Relaxed structures: Fm-3m Co2MnSn(110) on Fd-3m C(110)

1 cell of Co2MnSn(110) on 3 of C(110), with [1-10] along [1-1-2]; the film is strained by +3.9% and +3.9% in the plane and −4.2% along its normal. The learned potential PET-MAD placed the film on the substrate, for up to three pairs of terminations. DFT then relaxed up to 6 Å on each side of the interface, with the rest of the substrate held and the rest of the film rigid, and the same atoms of each slab alone.

The interface (66 C, 12 Co, 6 H, 6 Mn and 6 Sn atoms), relaxed in r2SCAN+rVV10:
96
Lattice="2.5165 3.5588 0 -5.0329 3.5588 0 0 0 38.4" pbc="T T F"
H -0.001 1.197 6.562
H -3.775 3.25 6.563
H -1.259 3.25 6.563
H 1.258 3.25 6.563
H -2.518 4.755 6.562
H -0.001 4.755 6.562
C -2.517 1.797 7.474
C 0 1.797 7.474
C -1.258 2.65 7.474
C 1.258 2.65 7.474
C -2.517 5.356 7.474
C -1.258 6.209 7.474
C 0 0.886 8.703
C -3.775 3.561 8.702
C -1.259 3.561 8.702
C 1.258 3.561 8.702
C -2.517 4.444 8.703
C 0 4.444 8.703
C 0 1.778 9.958
C -1.259 2.669 9.958
C 1.258 2.669 9.958
C -2.516 5.337 9.958
C 0 5.337 9.958
C -1.259 6.228 9.958
C 0 0.89 11.213
C -3.775 3.559 11.213
C -1.258 3.559 11.213
C 1.258 3.559 11.213
C -2.517 4.449 11.213
C 0 4.449 11.213
C -2.516 1.779 12.471
C 0 1.779 12.471
C -3.775 2.669 12.471
C -1.258 2.669 12.471
C 1.258 2.669 12.471
C -2.517 5.338 12.471
C 0 0.89 13.729
C -3.775 3.559 13.729
C -1.258 3.559 13.729
C 1.258 3.559 13.729
C -2.517 4.449 13.729
C 0 4.449 13.729
C -2.516 1.779 14.987
C 0 1.779 14.987
C -3.775 2.669 14.987
C -1.258 2.669 14.987
C 1.258 2.669 14.987
C -2.517 5.338 14.987
C 0 0.89 16.245
C -3.775 3.559 16.245
C -1.258 3.559 16.245
C 1.258 3.559 16.245
C -2.517 4.449 16.245
C 0 4.449 16.245
C -0.003 1.78 17.509
C -3.772 2.668 17.503
C -1.265 2.664 17.508
C 1.256 2.666 17.502
C -2.514 5.339 17.5
C -0.005 5.335 17.505
C 0.007 0.879 18.764
C -3.771 3.579 18.774
C -1.264 3.565 18.787
C 1.255 3.568 18.762
C -2.519 4.445 18.758
C -0.007 4.418 18.771
C -2.537 1.816 19.929
C 0.004 1.774 20.014
C -1.269 2.592 19.978
C 1.27 2.666 19.981
C -2.517 5.389 19.957
C -1.258 6.196 19.962
Co -0.132 0.381 21.571
Mn -0.005 3.065 21.73
Co -2.428 2.117 21.783
Sn -2.55 4.644 21.949
Sn -1.225 1.192 23.828
Co 1.218 2.138 23.816
Mn -3.811 2.965 23.841
Co -1.192 3.836 23.848
Co 0.013 0.293 25.88
Co -2.539 2.091 25.867
Mn 0 2.976 25.903
Sn -2.525 4.748 25.876
Sn -1.263 1.192 27.935
Co 1.253 2.081 27.935
Mn -3.78 2.971 27.935
Co -1.263 3.861 27.935
Co -0.005 0.302 29.944
Co -2.521 2.081 29.944
Mn -0.005 2.971 29.944
Sn -2.522 4.75 29.944
Sn -1.263 1.192 31.954
Co 1.253 2.081 31.954
Mn -3.78 2.971 31.954
Co -1.263 3.861 31.954

The strained slab of Fm-3m Co2MnSn(110) alone (12 Co, 6 Mn and 6 Sn atoms), relaxed in r2SCAN+rVV10:
24
Lattice="2.5165 3.5588 0 -5.0329 3.5588 0 0 0 24" pbc="T T F"
Sn -2.567 4.149 6.771
Co -0.036 5.029 6.825
Co -2.582 6.829 6.824
Mn -0.049 2.37 6.958
Co -1.313 3.263 8.888
Sn 1.208 4.149 8.926
Co -3.82 5.035 8.888
Mn -1.308 5.929 8.91
Mn -0.05 2.37 10.957
Sn -2.566 4.149 10.95
Co -0.074 5.056 10.957
Co -2.542 6.801 10.957
Co -1.308 3.26 13.005
Sn 1.209 4.149 13.005
Co -3.824 5.039 13.005
Mn -1.308 5.929 13.005
Mn -0.05 2.37 15.014
Sn -2.566 4.149 15.014
Co -0.05 5.039 15.014
Co -2.566 6.819 15.014
Co -1.308 3.26 17.024
Sn 1.209 4.149 17.024
Co -3.824 5.039 17.024
Mn -1.308 5.929 17.024
